Relaxed structures: Im-3m Li(110) on Pm-3m PdCu3(110)

9 cells of Li(110) on 4 of PdCu3(110), with [1-11] along [1-12]; the film is strained by −0.5% and −0.5% in the plane and +0.3% along its normal. The learned potential PET-MAD placed the film on the substrate, for up to three pairs of terminations. DFT then relaxed up to 6 Å on each side of the interface, with the rest of the substrate held and the rest of the film rigid, and the same atoms of each slab alone.

The interface (Cu60Li45Pd20), relaxed in r2SCAN+rVV10:
125
Lattice="7.3305 5.1834 0 -7.3305 5.1834 0 0 0 35.84" pbc="T T F"
Cu -1.835 1.351 6.741
Cu 1.831 1.35 6.741
Cu -1.835 3.83 6.741
Cu 1.831 3.83 6.741
Cu -1.835 6.534 6.741
Cu 1.831 6.534 6.741
Cu -1.835 9.014 6.741
Cu 1.831 9.014 6.741
Pd -3.666 5.183 7.844
Pd -0.001 5.183 7.844
Pd 3.664 5.183 7.844
Pd 7.329 5.183 7.844
Cu -0.001 2.591 7.861
Cu 3.664 2.591 7.861
Cu -0.001 7.775 7.861
Cu 3.664 7.775 7.861
Cu -5.498 3.892 9.201
Cu -1.833 3.892 9.201
Cu 1.833 3.892 9.201
Cu 5.498 3.892 9.201
Cu -5.498 6.476 9.2
Cu -1.832 6.476 9.2
Cu 1.833 6.476 9.2
Cu 5.498 6.476 9.2
Cu 0 0 10.46
Pd -3.665 2.591 10.472
Pd 0.001 2.591 10.472
Pd 3.666 2.591 10.472
Cu -3.665 5.183 10.46
Cu 0 5.183 10.46
Cu 3.666 5.183 10.46
Pd 0.001 7.775 10.472
Cu -1.833 1.296 11.742
Cu 1.833 1.296 11.742
Cu -5.498 3.888 11.742
Cu -1.833 3.888 11.742
Cu 1.833 3.888 11.742
Cu 5.498 3.888 11.742
Cu -1.833 6.479 11.742
Cu 1.833 6.479 11.742
Pd 0 0 13.037
Cu -3.665 2.592 13.037
Cu 0 2.592 13.037
Cu 3.665 2.592 13.037
Pd -3.665 5.183 13.037
Pd 0 5.183 13.037
Pd 3.665 5.183 13.037
Cu 0 7.775 13.037
Cu -1.829 1.295 14.325
Cu 1.833 1.296 14.32
Cu -1.833 3.888 14.325
Cu 1.832 3.892 14.321
Cu 5.498 3.891 14.331
Cu -1.838 6.483 14.323
Cu 1.834 6.474 14.343
Cu 1.834 9.066 14.32
Pd 0.006 2.598 15.607
Pd 3.656 2.604 15.614
Cu -7.322 5.18 15.632
Cu -3.671 5.183 15.62
Cu 0.001 5.191 15.624
Cu 3.663 5.193 15.624
Pd 0.002 7.768 15.61
Pd 3.669 7.768 15.615
Cu -1.793 1.277 16.911
Cu -1.834 3.893 16.905
Cu 1.825 3.929 16.908
Cu 5.502 3.894 16.922
Cu -5.499 6.474 16.9
Cu -1.868 6.479 16.899
Cu 1.84 9.058 16.89
Cu 1.834 6.49 17.011
Cu 0.041 2.612 18.149
Cu -0.058 7.79 18.137
Cu -3.587 2.563 18.153
Cu 3.608 2.607 18.172
Pd -3.695 5.163 18.23
Pd -0.058 5.202 18.227
Pd 3.706 5.167 18.227
Pd -7.276 5.157 18.258
Li -1.586 1.331 19.525
Li 1.834 1.308 19.519
Li 1.73 4.024 19.534
Li -2.032 6.495 19.501
Li 1.948 8.892 19.475
Li -1.859 3.878 19.552
Li -1.815 9.065 19.629
Li 0.542 6.605 20.178
Li 3.232 6.368 20.251
Li -3.832 5.638 21.698
Li 0.241 1.834 21.852
Li 3.018 3.455 21.888
Li -0.459 4.588 21.935
Li 0.783 9.244 21.931
Li -3.076 2.956 22.111
Li 5.192 5.293 22.223
Li -1.418 7.39 22.257
Li 1.862 6.286 22.523
Li -1.392 2.28 24.484
Li -4.65 3.432 24.484
Li 1.051 4.008 24.484
Li -2.207 5.16 24.484
Li 3.495 5.736 24.484
Li -5.465 6.312 24.484
Li 0.237 6.888 24.484
Li -3.021 8.04 24.484
Li -0.578 9.767 24.484
Li 0.233 1.697 26.905
Li -3.025 2.849 26.905
Li 2.676 3.425 26.905
Li -0.582 4.577 26.905
Li 5.12 5.152 26.905
Li -3.84 5.728 26.905
Li 1.862 6.304 26.905
Li -1.396 7.456 26.905
Li 1.047 9.184 26.905
Li -1.401 2.281 29.272
Li -4.659 3.433 29.272
Li 1.043 4.009 29.272
Li -2.215 5.161 29.272
Li 3.486 5.737 29.272
Li -5.473 6.313 29.272
Li 0.228 6.889 29.272
Li -3.03 8.041 29.272
Li -0.586 9.768 29.272

The strained slab of Im-3m Li(110) alone (Li45), relaxed in r2SCAN+rVV10:
45
Lattice="7.3305 5.1834 0 -7.3305 5.1834 0 0 0 23.04" pbc="T T F"
Li -1.395 2.287 6.735
Li -4.653 3.439 6.735
Li 1.048 4.015 6.735
Li -2.21 5.167 6.735
Li 3.492 5.743 6.735
Li -5.468 6.319 6.735
Li 0.234 6.895 6.735
Li -3.024 8.047 6.735
Li -0.581 9.775 6.735
Li 0.239 1.706 9.101
Li -3.019 2.857 9.101
Li 2.683 3.433 9.101
Li -0.575 4.585 9.101
Li 5.126 5.161 9.101
Li -3.833 5.737 9.101
Li 1.868 6.313 9.101
Li -1.39 7.465 9.101
Li 1.054 9.193 9.101
Li -1.386 2.285 11.517
Li -4.644 3.437 11.517
Li 1.057 4.013 11.517
Li -2.201 5.165 11.517
Li 3.501 5.741 11.517
Li -5.459 6.317 11.517
Li 0.243 6.893 11.517
Li -3.015 8.045 11.517
Li -0.572 9.772 11.517
Li 0.238 1.702 13.938
Li -3.019 2.854 13.938
Li 2.682 3.43 13.938
Li -0.576 4.582 13.938
Li 5.125 5.158 13.938
Li -3.834 5.734 13.938
Li 1.867 6.309 13.938
Li -1.391 7.461 13.938
Li 1.053 9.189 13.938
Li -1.395 2.286 16.305
Li -4.653 3.438 16.305
Li 1.048 4.014 16.305
Li -2.21 5.166 16.305
Li 3.492 5.742 16.305
Li -5.468 6.318 16.305
Li 0.234 6.894 16.305
Li -3.024 8.046 16.305
Li -0.581 9.774 16.305

The interface (Cu60Li45Pd20), relaxed in r2SCAN+rVV10:
125
Lattice="7.3305 5.1834 0 -7.3305 5.1834 0 0 0 35.84" pbc="T T F"
Pd -0.001 2.589 6.648
Pd -3.666 7.773 6.648
Pd 0 7.773 6.648
Pd 3.665 7.773 6.648
Cu -3.665 5.181 6.721
Cu 0 5.181 6.721
Cu 3.665 5.181 6.721
Cu 0 10.364 6.721
Cu -1.833 1.3 7.894
Cu 1.832 1.3 7.894
Cu -1.832 3.884 7.892
Cu 1.833 3.884 7.892
Cu -1.833 6.484 7.894
Cu 1.832 6.484 7.894
Cu -1.832 9.067 7.892
Cu 1.833 9.067 7.892
Pd 0 0 9.215
Cu -0.002 2.591 9.195
Cu 3.663 2.591 9.195
Pd -3.665 5.183 9.215
Pd 0 5.183 9.215
Pd 3.666 5.183 9.215
Cu -0.002 7.775 9.195
Cu 3.663 7.775 9.195
Cu -1.833 1.299 10.489
Cu 1.832 1.299 10.489
Cu -1.833 3.886 10.491
Cu 1.832 3.886 10.491
Cu 5.497 3.886 10.491
Cu -1.833 6.482 10.489
Cu 1.832 6.482 10.489
Cu 1.832 9.07 10.491
Cu 0 0 11.761
Pd -3.665 2.592 11.761
Pd 0 2.592 11.761
Pd 3.665 2.592 11.761
Cu -3.665 5.183 11.761
Cu 0 5.183 11.761
Cu 3.665 5.183 11.761
Pd 0 7.775 11.761
Cu -1.833 1.296 13.056
Cu 1.833 1.296 13.056
Cu -5.498 3.888 13.056
Cu -1.833 3.888 13.056
Cu 1.833 3.888 13.056
Cu 5.498 3.888 13.056
Cu -1.833 6.479 13.056
Cu 1.833 6.479 13.056
Pd 0.001 0.002 14.341
Cu 0.002 2.593 14.344
Cu 3.666 2.593 14.329
Pd -3.664 5.178 14.336
Pd 0 5.184 14.337
Pd 3.665 5.193 14.333
Cu -0.003 7.777 14.341
Cu -3.665 2.595 14.382
Cu -1.836 1.328 15.623
Cu -1.833 3.864 15.631
Cu 1.842 3.886 15.601
Cu 5.489 3.894 15.605
Cu -5.487 6.48 15.609
Cu -1.838 6.482 15.604
Cu 1.833 6.509 15.623
Cu 1.835 9.05 15.624
Cu -0.006 0.009 16.925
Cu -3.655 5.163 16.919
Cu -0.002 5.185 16.913
Cu 3.666 5.216 16.908
Pd -3.657 7.778 16.936
Pd 0.051 2.59 16.967
Pd -0.052 7.785 16.96
Pd -3.67 2.602 17.09
Cu -1.755 3.932 18.147
Cu -5.571 3.966 18.122
Cu 1.884 3.994 18.106
Cu 5.452 3.996 18.131
Cu -5.439 6.386 18.131
Cu -1.866 6.38 18.125
Cu 1.759 6.439 18.12
Cu 5.55 6.43 18.125
Li 3.674 2.6 19.53
Li -3.594 5.019 19.541
Li 3.591 5.346 19.522
Li -0.036 0.041 19.631
Li 0.425 2.612 19.579
Li 0.048 5.184 19.578
Li -0.35 7.768 19.581
Li 2.323 7.847 20.097
Li -2.222 2.536 20.161
Li 2.08 3.724 21.936
Li -1.441 4.76 21.994
Li -4.768 5.914 21.972
Li 4.715 5.37 22.106
Li -2.086 7.587 22.066
Li 1.156 6.384 22.201
Li -0.342 1.986 22.342
Li 0.393 9.254 22.264
Li -3.741 3.033 22.495
Li 1.211 1.347 24.582
Li -2.047 2.499 24.582
Li 3.655 3.075 24.582
Li 0.397 4.227 24.582
Li 6.098 4.803 24.582
Li -2.861 5.378 24.582
Li 2.84 5.954 24.582
Li -0.418 7.106 24.582
Li 2.025 8.834 24.582
Li -0.422 1.915 27.003
Li -3.68 3.067 27.003
Li 2.021 3.643 27.003
Li -1.237 4.795 27.003
Li 4.465 5.371 27.003
Li -4.495 5.947 27.003
Li 1.207 6.523 27.003
Li -2.051 7.675 27.003
Li 0.392 9.403 27.003
Li 1.202 1.348 29.37
Li -2.056 2.5 29.37
Li 3.646 3.076 29.37
Li 0.388 4.228 29.37
Li 6.089 4.803 29.37
Li -2.87 5.38 29.37
Li 2.831 5.955 29.37
Li -0.427 7.107 29.37
Li 2.017 8.835 29.37
